Relaxed structures from a DFT study of Rh(CH2CHCCH2) adsorbed on Rh(211)

They can include metastable forms and reference structures, such as a clean host or a free molecule. Learned potentials proposed many of the starting structures, and made any amorphous part.

A slab (C4H5Rh73), relaxed in rev-vdW-DF2 with the first 36 atoms held:
82
Lattice="10.4379 0 0 -2.0876 10.227 0 0 0 25" pbc="T T F"
Rh 9.394 0.852 6
Rh 7.307 2.557 6
Rh 5.219 4.261 6
Rh 3.131 5.966 6
Rh 1.044 7.67 6
Rh -1.044 9.375 6
Rh 3.479 0 6.778
Rh 1.392 1.704 6.778
Rh -0.696 3.409 6.778
Rh 7.654 5.114 6.778
Rh 5.567 6.818 6.778
Rh 3.479 8.523 6.778
Rh 5.915 0.852 7.556
Rh 3.827 2.557 7.556
Rh 1.74 4.261 7.556
Rh -0.348 5.966 7.556
Rh 8.002 7.67 7.556
Rh 5.915 9.375 7.556
Rh 0 0 8.334
Rh 8.35 1.704 8.334
Rh 6.263 3.409 8.334
Rh 4.175 5.114 8.334
Rh 2.088 6.818 8.334
Rh 0 8.523 8.334
Rh 2.436 0.852 9.112
Rh 0.348 2.557 9.112
Rh 8.698 4.261 9.112
Rh 6.611 5.966 9.112
Rh 4.523 7.67 9.112
Rh 2.436 9.375 9.112
Rh 6.959 0 9.89
Rh 4.871 1.704 9.89
Rh 2.783 3.409 9.89
Rh 0.696 5.114 9.89
Rh -1.392 6.818 9.89
Rh 6.959 8.523 9.89
Rh -1.058 9.355 10.648
Rh 9.378 0.834 10.661
Rh 7.293 2.546 10.653
Rh 5.214 4.256 10.652
Rh 3.122 5.951 10.654
Rh 1.031 7.655 10.66
Rh 1.376 1.686 11.402
Rh 9.721 3.388 11.407
Rh 7.638 5.099 11.404
Rh 5.556 6.799 11.406
Rh 3.465 8.499 11.41
Rh 1.378 10.212 11.402
Rh 5.918 0.85 12.185
Rh 3.833 2.568 12.17
Rh 1.732 4.266 12.189
Rh -0.361 5.97 12.19
Rh 8.005 7.661 12.213
Rh 5.923 9.359 12.2
Rh 10.426 0.028 12.992
Rh 8.347 1.697 13.027
Rh 6.266 3.413 13.046
Rh 4.172 5.119 13.045
Rh 2.079 6.82 13.026
Rh 0.029 8.521 13.006
Rh 2.43 0.849 13.746
Rh 0.34 2.551 13.711
Rh 8.69 4.251 13.692
Rh 6.592 5.951 13.698
Rh 4.525 7.667 13.701
Rh 2.433 9.369 13.711
Rh 4.832 1.662 14.414
Rh 2.744 3.363 14.415
Rh 0.682 5.056 14.422
Rh 4.816 10.202 14.42
Rh -1.374 6.753 14.527
Rh 6.894 8.533 14.535
Rh -1.091 9.363 15.16
C 8.102 8.293 16.349
C -0.628 6.443 16.549
C 8.459 6.903 16.583
H 0.191 7.152 16.698
C 6.84 8.866 16.678
H 6.761 9.946 16.83
H -0.438 5.423 16.899
H 7.667 6.212 16.902
H 6.108 8.265 17.235

A slab (C4H5Rh73), relaxed in rev-vdW-DF2 with the first 36 atoms held:
82
Lattice="10.4379 0 0 -2.0876 10.227 0 0 0 25" pbc="T T F"
Rh 9.394 0.852 6
Rh 7.307 2.557 6
Rh 5.219 4.261 6
Rh 3.131 5.966 6
Rh 1.044 7.67 6
Rh -1.044 9.375 6
Rh 3.479 0 6.778
Rh 1.392 1.704 6.778
Rh -0.696 3.409 6.778
Rh 7.654 5.114 6.778
Rh 5.567 6.818 6.778
Rh 3.479 8.523 6.778
Rh 5.915 0.852 7.556
Rh 3.827 2.557 7.556
Rh 1.74 4.261 7.556
Rh -0.348 5.966 7.556
Rh 8.002 7.67 7.556
Rh 5.915 9.375 7.556
Rh 0 0 8.334
Rh 8.35 1.704 8.334
Rh 6.263 3.409 8.334
Rh 4.175 5.114 8.334
Rh 2.088 6.818 8.334
Rh 0 8.523 8.334
Rh 2.436 0.852 9.112
Rh 0.348 2.557 9.112
Rh 8.698 4.261 9.112
Rh 6.611 5.966 9.112
Rh 4.523 7.67 9.112
Rh 2.436 9.375 9.112
Rh 6.959 0 9.89
Rh 4.871 1.704 9.89
Rh 2.783 3.409 9.89
Rh 0.696 5.114 9.89
Rh -1.392 6.818 9.89
Rh 6.959 8.523 9.89
Rh 9.38 0.842 10.647
Rh 1.032 7.657 10.649
Rh -1.061 9.364 10.648
Rh 7.293 2.545 10.659
Rh 5.21 4.25 10.65
Rh 3.123 5.945 10.65
Rh 1.37 1.687 11.414
Rh 9.721 3.387 11.413
Rh 7.64 5.093 11.402
Rh 5.551 6.795 11.399
Rh 3.466 8.502 11.402
Rh 1.37 10.208 11.404
Rh 5.912 0.856 12.177
Rh 3.816 2.552 12.185
Rh 1.721 4.269 12.209
Rh -0.337 5.96 12.184
Rh 8.007 7.663 12.185
Rh 5.923 9.375 12.176
Rh 10.434 0.013 13.032
Rh 8.349 1.703 13.037
Rh 6.253 3.407 13.038
Rh 4.175 5.114 13.039
Rh 2.094 6.815 12.987
Rh 0.036 8.507 12.985
Rh 0.339 2.561 13.724
Rh 8.683 4.255 13.697
Rh 6.574 5.955 13.698
Rh 4.533 7.67 13.695
Rh 2.448 9.368 13.705
Rh 2.417 0.832 13.761
Rh 4.836 1.655 14.418
Rh 2.76 3.363 14.419
Rh 6.938 8.543 14.431
Rh 4.836 10.193 14.418
Rh 0.722 5.146 14.497
Rh 8.943 6.739 14.479
Rh -1.037 9.293 15.246
H 1.937 7.277 15.663
C 1.49 6.363 16.07
C -0.875 7.405 16.239
C 0.127 6.389 16.467
H 2.174 5.731 16.645
C -1.528 8.304 17.099
H 7.817 8.396 17.115
H -0.196 5.635 17.197
H -1.017 8.62 18.018

A slab (C4H5Rh73), relaxed in rev-vdW-DF2 with the first 36 atoms held:
82
Lattice="10.4379 0 0 -2.0876 10.227 0 0 0 25" pbc="T T F"
Rh 9.394 0.852 6
Rh 7.307 2.557 6
Rh 5.219 4.261 6
Rh 3.131 5.966 6
Rh 1.044 7.67 6
Rh -1.044 9.375 6
Rh 3.479 0 6.778
Rh 1.392 1.704 6.778
Rh -0.696 3.409 6.778
Rh 7.654 5.114 6.778
Rh 5.567 6.818 6.778
Rh 3.479 8.523 6.778
Rh 5.915 0.852 7.556
Rh 3.827 2.557 7.556
Rh 1.74 4.261 7.556
Rh -0.348 5.966 7.556
Rh 8.002 7.67 7.556
Rh 5.915 9.375 7.556
Rh 0 0 8.334
Rh 8.35 1.704 8.334
Rh 6.263 3.409 8.334
Rh 4.175 5.114 8.334
Rh 2.088 6.818 8.334
Rh 0 8.523 8.334
Rh 2.436 0.852 9.112
Rh 0.348 2.557 9.112
Rh 8.698 4.261 9.112
Rh 6.611 5.966 9.112
Rh 4.523 7.67 9.112
Rh 2.436 9.375 9.112
Rh 6.959 0 9.89
Rh 4.871 1.704 9.89
Rh 2.783 3.409 9.89
Rh 0.696 5.114 9.89
Rh -1.392 6.818 9.89
Rh 6.959 8.523 9.89
Rh 5.204 4.251 10.645
Rh 3.112 5.957 10.635
Rh 9.388 0.832 10.655
Rh 7.298 2.541 10.657
Rh 1.032 7.657 10.657
Rh -1.053 9.361 10.656
Rh 1.379 1.677 11.404
Rh 9.736 3.386 11.403
Rh 7.637 5.096 11.4
Rh 5.543 6.793 11.413
Rh 3.465 8.499 11.409
Rh 1.377 10.204 11.402
Rh 5.91 0.852 12.187
Rh 3.819 2.557 12.165
Rh 1.754 4.253 12.185
Rh -0.343 5.968 12.18
Rh 7.983 7.666 12.194
Rh 5.9 9.382 12.219
Rh 8.356 1.706 13.01
Rh 6.292 3.401 12.973
Rh 4.175 5.117 13.046
Rh 2.093 6.803 13.032
Rh 0.003 8.519 13.044
Rh 8.348 10.225 13.042
Rh 2.429 0.834 13.703
Rh 0.362 2.549 13.708
Rh 8.726 4.252 13.701
Rh 4.513 7.652 13.713
Rh 2.425 9.346 13.69
Rh 6.606 5.94 13.762
Rh 2.794 3.378 14.444
Rh 0.675 5.071 14.421
Rh 9.024 6.771 14.418
Rh 6.926 8.473 14.428
Rh 6.981 0.005 14.512
Rh 4.814 1.628 14.493
Rh 5.24 4.135 15.229
H 7.6 2.993 15.949
C 6.115 1.371 15.966
C 6.584 2.728 16.281
C 6.414 0.155 16.612
H 3.579 9.588 16.691
C 5.914 3.583 17.183
H 7.206 0.136 17.371
H 6.453 4.425 17.625
H 5.049 3.212 17.742

A slab (C4H5Rh73), relaxed in rev-vdW-DF2 with the first 36 atoms held:
82
Lattice="10.4379 0 0 -2.0876 10.227 0 0 0 25" pbc="T T F"
Rh 9.394 0.852 6
Rh 7.307 2.557 6
Rh 5.219 4.261 6
Rh 3.131 5.966 6
Rh 1.044 7.67 6
Rh -1.044 9.375 6
Rh 3.479 0 6.778
Rh 1.392 1.704 6.778
Rh -0.696 3.409 6.778
Rh 7.654 5.114 6.778
Rh 5.567 6.818 6.778
Rh 3.479 8.523 6.778
Rh 5.915 0.852 7.556
Rh 3.827 2.557 7.556
Rh 1.74 4.261 7.556
Rh -0.348 5.966 7.556
Rh 8.002 7.67 7.556
Rh 5.915 9.375 7.556
Rh 0 0 8.334
Rh 8.35 1.704 8.334
Rh 6.263 3.409 8.334
Rh 4.175 5.114 8.334
Rh 2.088 6.818 8.334
Rh 0 8.523 8.334
Rh 2.436 0.852 9.112
Rh 0.348 2.557 9.112
Rh 8.698 4.261 9.112
Rh 6.611 5.966 9.112
Rh 4.523 7.67 9.112
Rh 2.436 9.375 9.112
Rh 6.959 0 9.89
Rh 4.871 1.704 9.89
Rh 2.783 3.409 9.89
Rh 0.696 5.114 9.89
Rh -1.392 6.818 9.89
Rh 6.959 8.523 9.89
Rh 7.295 2.547 10.644
Rh 9.383 0.838 10.655
Rh 5.211 4.245 10.664
Rh 3.123 5.96 10.659
Rh 1.039 7.662 10.665
Rh -1.05 9.358 10.656
Rh 1.365 1.685 11.425
Rh 9.731 3.383 11.392
Rh 7.637 5.09 11.401
Rh 5.549 6.795 11.405
Rh 3.464 8.504 11.4
Rh 1.369 10.211 11.405
Rh 5.91 0.85 12.175
Rh 3.823 2.558 12.182
Rh 1.721 4.264 12.197
Rh -0.357 5.946 12.19
Rh 8.011 7.656 12.186
Rh 5.917 9.364 12.181
Rh 8.378 1.675 12.984
Rh 4.162 5.109 13.032
Rh 0.006 8.514 13.039
Rh -2.081 10.197 13.013
Rh 6.245 3.438 13.053
Rh 2.084 6.813 13.052
Rh 2.442 0.835 13.705
Rh 8.684 4.226 13.717
Rh 6.58 5.987 13.699
Rh 4.511 7.676 13.705
Rh 2.442 9.378 13.707
Rh 0.376 2.504 13.787
Rh 2.793 3.365 14.425
Rh 6.923 8.496 14.42
Rh 4.855 10.223 14.441
Rh 4.868 1.686 14.45
Rh 0.654 5.083 14.482
Rh 8.999 6.786 14.482
Rh 7.36 2.526 15.175
C 9.278 3.394 15.643
H 9.657 1.224 15.743
C -0.315 2.218 15.78
C -0.665 4.644 16.216
C 8.937 5.831 16.364
H 0.488 2.285 16.533
H 7.861 5.639 16.487
H 0.21 4.556 16.891
H -1.113 6.578 17.07

A slab (C4H5Rh73), relaxed in rev-vdW-DF2 with the first 36 atoms held:
82
Lattice="10.4379 0 0 -2.0876 10.227 0 0 0 25" pbc="T T F"
Rh 9.394 0.852 6
Rh 7.307 2.557 6
Rh 5.219 4.261 6
Rh 3.131 5.966 6
Rh 1.044 7.67 6
Rh -1.044 9.375 6
Rh 3.479 0 6.778
Rh 1.392 1.704 6.778
Rh -0.696 3.409 6.778
Rh 7.654 5.114 6.778
Rh 5.567 6.818 6.778
Rh 3.479 8.523 6.778
Rh 5.915 0.852 7.556
Rh 3.827 2.557 7.556
Rh 1.74 4.261 7.556
Rh -0.348 5.966 7.556
Rh 8.002 7.67 7.556
Rh 5.915 9.375 7.556
Rh 0 0 8.334
Rh 8.35 1.704 8.334
Rh 6.263 3.409 8.334
Rh 4.175 5.114 8.334
Rh 2.088 6.818 8.334
Rh 0 8.523 8.334
Rh 2.436 0.852 9.112
Rh 0.348 2.557 9.112
Rh 8.698 4.261 9.112
Rh 6.611 5.966 9.112
Rh 4.523 7.67 9.112
Rh 2.436 9.375 9.112
Rh 6.959 0 9.89
Rh 4.871 1.704 9.89
Rh 2.783 3.409 9.89
Rh 0.696 5.114 9.89
Rh -1.392 6.818 9.89
Rh 6.959 8.523 9.89
Rh 5.212 4.241 10.641
Rh 3.127 5.948 10.646
Rh 1.03 7.663 10.634
Rh 9.384 0.841 10.655
Rh 7.297 2.543 10.659
Rh -1.062 9.364 10.656
Rh 1.369 1.684 11.403
Rh 9.728 3.387 11.404
Rh 7.634 5.092 11.41
Rh 5.55 6.792 11.416
Rh 3.466 8.499 11.4
Rh 1.37 10.211 11.405
Rh 5.917 0.852 12.178
Rh 3.814 2.564 12.195
Rh 1.74 4.256 12.18
Rh -0.351 5.981 12.165
Rh 8.008 7.667 12.198
Rh 5.911 9.363 12.187
Rh 8.35 1.706 13.043
Rh 6.258 3.409 13.033
Rh 4.194 5.105 13.027
Rh 2.076 6.841 12.957
Rh -0.004 8.519 13.011
Rh 8.349 10.221 13.048
Rh 2.431 0.858 13.702
Rh 0.343 2.528 13.705
Rh 8.688 4.252 13.702
Rh 6.614 5.958 13.723
Rh 2.426 9.374 13.704
Rh 4.498 7.644 13.762
Rh 4.852 1.649 14.419
Rh 0.606 5.044 14.446
Rh 6.913 8.484 14.424
Rh 4.831 10.184 14.417
Rh 2.812 3.386 14.462
Rh -1.371 6.787 14.488
Rh 3.004 5.969 15.245
H 0.359 8.137 15.831
C 1.036 6.092 16.092
C 0.008 7.124 16.091
H 2.264 3.574 16.575
C 2.777 4.52 16.854
H -0.634 7.115 16.989
C 1.959 5.678 17.089
H 3.657 4.365 17.482
H 2.155 6.336 17.944
